Relaxed structures from a DFT study of the reaction H2 → H* + H* (dissociative adsorption) on bare W(110)

They can include metastable forms and reference structures, such as a clean host or a free molecule. Learned potentials proposed many of the starting structures, and made any amorphous part.

A slab (H2W64), relaxed in r2SCAN+rVV10 with the first 32 atoms held:
66
Lattice="10.9511 0 0 -3.6504 10.3248 0 0 0 25" pbc="T T F"
W 0.913 1.291 6
W 3.65 1.291 6
W 6.388 1.291 6
W 9.126 1.291 6
W 0 3.872 6
W 2.738 3.872 6
W 5.475 3.872 6
W 8.213 3.872 6
W -0.913 6.453 6
W 1.825 6.453 6
W 4.563 6.453 6
W 7.301 6.453 6
W -1.825 9.034 6
W 0.913 9.034 6
W 3.65 9.034 6
W 6.388 9.034 6
W 0 0 8.235
W 2.738 0 8.235
W 5.476 0 8.235
W 8.213 0 8.235
W -0.913 2.581 8.235
W 1.825 2.581 8.235
W 4.563 2.581 8.235
W 7.301 2.581 8.235
W -1.825 5.162 8.235
W 0.913 5.162 8.235
W 3.65 5.162 8.235
W 6.388 5.162 8.235
W -2.738 7.744 8.235
W 0 7.744 8.235
W 2.738 7.744 8.235
W 5.475 7.744 8.235
W 0.907 1.284 10.464
W 3.645 1.295 10.484
W 6.387 1.292 10.477
W 9.122 1.293 10.479
W 0.006 3.867 10.484
W 2.744 3.879 10.464
W 5.479 3.869 10.48
W 8.215 3.871 10.477
W -0.912 6.452 10.476
W 1.822 6.456 10.478
W 4.563 6.453 10.481
W 7.301 6.453 10.481
W -1.822 9.032 10.479
W 0.912 9.035 10.476
W 3.65 9.035 10.481
W 6.388 9.034 10.481
W 5.476 -0.001 12.641
W 8.212 0.001 12.64
W 4.573 2.577 12.645
W 7.302 2.58 12.647
W 10.027 2.587 12.647
W -1.825 5.163 12.641
W 0.905 5.178 12.64
W 3.651 5.165 12.625
W 6.389 5.162 12.639
W -2.738 7.742 12.64
W 0 7.744 12.646
W 2.738 7.745 12.64
W 5.475 7.744 12.648
W -0.905 10.31 12.64
W 7.299 10.321 12.625
W 1.825 2.581 12.702
H 2.205 2.369 14.517
H 1.412 2.78 14.511

A slab (H2W64), relaxed in r2SCAN+rVV10 with the first 32 atoms held:
66
Lattice="10.9511 0 0 -3.6504 10.3248 0 0 0 25" pbc="T T F"
W 0.913 1.291 6
W 3.65 1.291 6
W 6.388 1.291 6
W 9.126 1.291 6
W 0 3.872 6
W 2.738 3.872 6
W 5.475 3.872 6
W 8.213 3.872 6
W -0.913 6.453 6
W 1.825 6.453 6
W 4.563 6.453 6
W 7.301 6.453 6
W -1.825 9.034 6
W 0.913 9.034 6
W 3.65 9.034 6
W 6.388 9.034 6
W 0 0 8.235
W 2.738 0 8.235
W 5.476 0 8.235
W 8.213 0 8.235
W -0.913 2.581 8.235
W 1.825 2.581 8.235
W 4.563 2.581 8.235
W 7.301 2.581 8.235
W -1.825 5.162 8.235
W 0.913 5.162 8.235
W 3.65 5.162 8.235
W 6.388 5.162 8.235
W -2.738 7.744 8.235
W 0 7.744 8.235
W 2.738 7.744 8.235
W 5.475 7.744 8.235
W 0.913 1.29 10.478
W 3.651 1.291 10.478
W 6.388 1.291 10.478
W 9.126 1.291 10.478
W 0 3.872 10.478
W 2.738 3.872 10.479
W 5.476 3.872 10.478
W 8.213 3.872 10.478
W -0.913 6.453 10.478
W 1.825 6.453 10.478
W 4.563 6.453 10.478
W 7.301 6.453 10.478
W -1.825 9.034 10.478
W 0.913 9.034 10.478
W 3.65 9.034 10.478
W 6.388 9.034 10.479
W 0 0 12.641
W 2.738 0 12.641
W 5.476 0 12.641
W 8.213 0 12.641
W -0.912 2.581 12.641
W 1.825 2.581 12.641
W 4.563 2.581 12.641
W 7.301 2.582 12.641
W -1.825 5.163 12.641
W 0.912 5.163 12.641
W 3.65 5.163 12.641
W 6.388 5.162 12.641
W -2.738 7.743 12.641
W 0 7.744 12.641
W 2.738 7.744 12.641
W 5.476 7.744 12.641
H 1.537 1.89 18.907
H 2.056 1.573 19.331

A slab (H2W64), relaxed in r2SCAN+rVV10 with the first 32 atoms held:
66
Lattice="10.9511 0 0 -3.6504 10.3248 0 0 0 25" pbc="T T F"
W 0.913 1.291 6
W 3.65 1.291 6
W 6.388 1.291 6
W 9.126 1.291 6
W 0 3.872 6
W 2.738 3.872 6
W 5.476 3.872 6
W 8.213 3.872 6
W -0.913 6.453 6
W 1.825 6.453 6
W 4.563 6.453 6
W 7.301 6.453 6
W -1.825 9.034 6
W 0.913 9.034 6
W 3.65 9.034 6
W 6.388 9.034 6
W 0 0 8.235
W 2.738 0 8.235
W 5.476 0 8.235
W 8.213 0 8.235
W -0.913 2.581 8.235
W 1.825 2.581 8.235
W 4.563 2.581 8.235
W 7.301 2.581 8.235
W -1.825 5.162 8.235
W 0.913 5.162 8.235
W 3.65 5.162 8.235
W 6.388 5.162 8.235
W -2.738 7.744 8.235
W 0 7.744 8.235
W 2.738 7.744 8.235
W 5.476 7.744 8.235
W 0.909 1.293 10.479
W 3.645 1.283 10.464
W 6.383 1.295 10.483
W 9.125 1.291 10.477
W 0.001 3.871 10.477
W 2.744 3.868 10.483
W 5.481 3.879 10.464
W 8.217 3.869 10.48
W -0.912 6.453 10.48
W 1.826 6.452 10.476
W 4.559 6.456 10.479
W 7.301 6.453 10.48
W -1.826 9.033 10.481
W 0.916 9.031 10.479
W 3.65 9.035 10.476
W 6.388 9.035 10.48
W -0.001 0 12.639
W -0.912 2.58 12.646
W 1.812 2.584 12.644
W 7.311 2.578 12.645
W -1.825 5.162 12.64
W 0.911 5.162 12.64
W 3.643 5.175 12.641
W 6.39 5.165 12.625
W -2.737 7.744 12.647
W 0 7.742 12.639
W 2.738 7.743 12.646
W 5.474 7.744 12.639
W -0.914 10.322 12.625
W 1.833 10.311 12.641
W 4.563 10.324 12.64
W 4.564 2.582 12.701
H 4.953 2.366 14.516
H 4.18 2.81 14.516

A slab (H2W64), relaxed in r2SCAN+rVV10 with the first 32 atoms held:
66
Lattice="10.9511 0 0 -3.6504 10.3248 0 0 0 25" pbc="T T F"
W 0.913 1.291 6
W 3.65 1.291 6
W 6.388 1.291 6
W 9.126 1.291 6
W 0 3.872 6
W 2.738 3.872 6
W 5.475 3.872 6
W 8.213 3.872 6
W -0.913 6.453 6
W 1.825 6.453 6
W 4.563 6.453 6
W 7.301 6.453 6
W -1.825 9.034 6
W 0.913 9.034 6
W 3.65 9.034 6
W 6.388 9.034 6
W 0 0 8.235
W 2.738 0 8.235
W 5.476 0 8.235
W 8.213 0 8.235
W -0.913 2.581 8.235
W 1.825 2.581 8.235
W 4.563 2.581 8.235
W 7.301 2.581 8.235
W -1.825 5.162 8.235
W 0.913 5.162 8.235
W 3.65 5.162 8.235
W 6.388 5.162 8.235
W -2.738 7.744 8.235
W 0 7.744 8.235
W 2.738 7.744 8.235
W 5.475 7.744 8.235
W 0.908 1.293 10.479
W 3.652 1.291 10.484
W 6.39 1.289 10.479
W 9.125 1.29 10.478
W -0.002 3.873 10.478
W 2.737 3.873 10.483
W 5.474 3.872 10.48
W 8.212 3.872 10.477
W -0.915 6.455 10.477
W 1.825 6.456 10.477
W 4.561 6.455 10.477
W 7.3 6.453 10.48
W -1.829 9.036 10.477
W 0.915 9.035 10.478
W 3.652 9.033 10.477
W 6.388 9.034 10.48
W 0.006 0.017 12.64
W -0.916 2.593 12.645
W 7.302 2.575 12.639
W 6.387 5.15 12.636
W 0.886 5.185 12.641
W 9.116 5.168 12.644
W 0.003 7.747 12.64
W 2.73 7.743 12.643
W 5.468 7.736 12.638
W -2.74 7.756 12.638
W 1.84 10.319 12.649
W 4.562 10.323 12.641
W 1.787 2.604 12.659
W 4.568 2.585 12.677
W 3.637 5.168 12.659
W -0.921 10.323 12.655
H 4.212 0.893 13.743
H 3.282 3.489 13.755

A slab (H2W64), relaxed in r2SCAN+rVV10 with the first 32 atoms held:
66
Lattice="10.9511 0 0 -3.6504 10.3248 0 0 0 25" pbc="T T F"
W 0.913 1.291 6
W 3.65 1.291 6
W 6.388 1.291 6
W 9.126 1.291 6
W 0 3.872 6
W 2.738 3.872 6
W 5.476 3.872 6
W 8.213 3.872 6
W -0.913 6.453 6
W 1.825 6.453 6
W 4.563 6.453 6
W 7.301 6.453 6
W -1.825 9.034 6
W 0.913 9.034 6
W 3.65 9.034 6
W 6.388 9.034 6
W 0 0 8.235
W 2.738 0 8.235
W 5.476 0 8.235
W 8.213 0 8.235
W -0.913 2.581 8.235
W 1.825 2.581 8.235
W 4.563 2.581 8.235
W 7.301 2.581 8.235
W -1.825 5.162 8.235
W 0.913 5.162 8.235
W 3.65 5.162 8.235
W 6.388 5.162 8.235
W -2.738 7.744 8.235
W 0 7.744 8.235
W 2.738 7.744 8.235
W 5.476 7.744 8.235
W 0.913 1.292 10.481
W 3.653 1.288 10.481
W 6.391 1.289 10.479
W 9.128 1.29 10.476
W -0.001 3.874 10.476
W 2.735 3.874 10.481
W 5.479 3.87 10.481
W 8.216 3.871 10.478
W -0.912 6.453 10.478
W 1.823 6.454 10.476
W 4.562 6.452 10.48
W 7.303 6.451 10.479
W -1.823 9.032 10.479
W 0.914 9.033 10.478
W 3.651 9.032 10.477
W 6.389 9.033 10.479
W -0.001 0.002 12.64
W -0.904 2.579 12.644
W 1.804 2.597 12.648
W 7.321 2.557 12.641
W 0.914 5.161 12.644
W 3.628 5.177 12.647
W 9.122 5.154 12.642
W -2.733 7.74 12.635
W 2.743 7.737 12.644
W 5.474 7.743 12.64
W 0.007 7.751 12.642
W 1.856 10.314 12.641
W 4.574 10.318 12.646
W 4.587 2.564 12.68
W 6.399 5.148 12.656
W -0.896 10.319 12.656
H 3.092 1.689 13.742
H 4.914 4.266 13.742
